Relaxed point defects in CuCoO2 (R-3m)

Each is one defect in a periodic cell, named by the atoms that it adds and removes. Nearby atoms may have rearranged, and its site needn't be the most stable one. Unless it was free, the lattice is the bulk crystal's, which may come from another functional.

One O vacancy (Co22Cu22O43), relaxed in r2SCAN:
87
Lattice="-7.0809 -7.3587 0 -2.8324 8.1764 5.6261 -2.8324 -14.7175 -16.8782" pbc="T T T"
O -7.076 -17.169 -15.043
O -5.66 -14.707 -15.046
Co -8.496 -17.997 -14.073
Co -7.071 -15.533 -14.071
Co -5.662 -13.083 -14.069
Co -4.246 -10.638 -14.068
O -11.325 -16.356 -13.089
O -8.492 -16.357 -13.098
O -7.077 -13.9 -13.091
O -2.83 -11.466 -13.107
O -5.662 -11.45 -13.09
Cu -8.492 -16.354 -11.258
Cu -9.934 -13.9 -11.253
Cu -5.664 -11.452 -11.25
Cu -8.497 -11.447 -11.251
Cu -7.072 -8.974 -11.25
Cu -4.26 -8.976 -11.254
Cu -7.072 -13.901 -11.249
Cu -5.665 -6.541 -11.005
O -9.916 -13.889 -9.422
O -7.074 -13.904 -9.406
O -11.322 -11.455 -9.423
O -8.494 -11.444 -9.409
O -5.665 -11.448 -9.409
O -7.071 -8.993 -9.419
O -4.261 -8.993 -9.424
Co -7.03 -7.328 -8.472
Co -4.299 -7.328 -8.476
Co -5.664 -4.964 -8.475
Co -9.914 -12.264 -8.445
Co -7.08 -12.265 -8.433
Co -8.489 -9.803 -8.441
Co -5.665 -9.807 -8.444
Co -1.425 -7.355 -8.443
O -8.502 -13.082 -7.464
O -9.911 -10.629 -7.468
O -7.078 -10.624 -7.462
O -8.48 -8.165 -7.474
O -2.851 -8.166 -7.481
O -5.664 -8.146 -7.496
O -7.056 -5.736 -7.495
O -4.273 -5.737 -7.5
Cu -7.079 -10.618 -5.621
Cu -8.48 -8.165 -5.626
Cu -5.67 -8.151 -5.634
Cu -7.063 -5.74 -5.633
Cu -4.272 -5.738 -5.641
Cu -5.665 -3.285 -5.638
Cu -2.833 -3.271 -5.628
O -8.49 -8.172 -3.775
O -5.671 -8.174 -3.779
O -7.082 -5.732 -3.778
O -4.258 -5.73 -3.791
O -5.668 -3.27 -3.793
O -2.833 -3.27 -3.787
O -4.251 -0.814 -3.792
Co -7.08 -8.986 -2.79
Co -8.49 -6.546 -2.79
Co -5.673 -6.547 -2.793
Co -7.081 -4.089 -2.812
Co -4.252 -4.089 -2.816
Co -5.673 -1.627 -2.823
Co -2.834 -1.632 -2.813
O -7.08 -7.359 -1.765
O -8.494 -4.906 -1.832
O -5.666 -4.906 -1.837
O -4.255 -2.45 -1.845
O -7.082 -2.447 -1.843
O -1.419 -2.45 -1.834
O -2.837 0 -1.835
Cu -8.487 -4.925 0.002
Cu -5.673 -4.926 -0.002
Cu -4.25 -2.452 -0.005
Cu -7.082 -2.446 -0.004
Cu -5.677 0.006 -0.011
Cu -2.813 0.001 0
Cu -4.254 2.454 0.001
O -7.081 -2.457 1.835
O -9.912 -2.444 1.846
O -5.663 -0.002 1.834
O -1.423 2.446 1.832
O -4.25 2.455 1.842
Co -7.08 -0.821 2.812
Co -5.667 1.634 2.812
Co -4.248 4.09 2.816
O -7.081 0.813 3.789
O -5.668 3.27 3.786
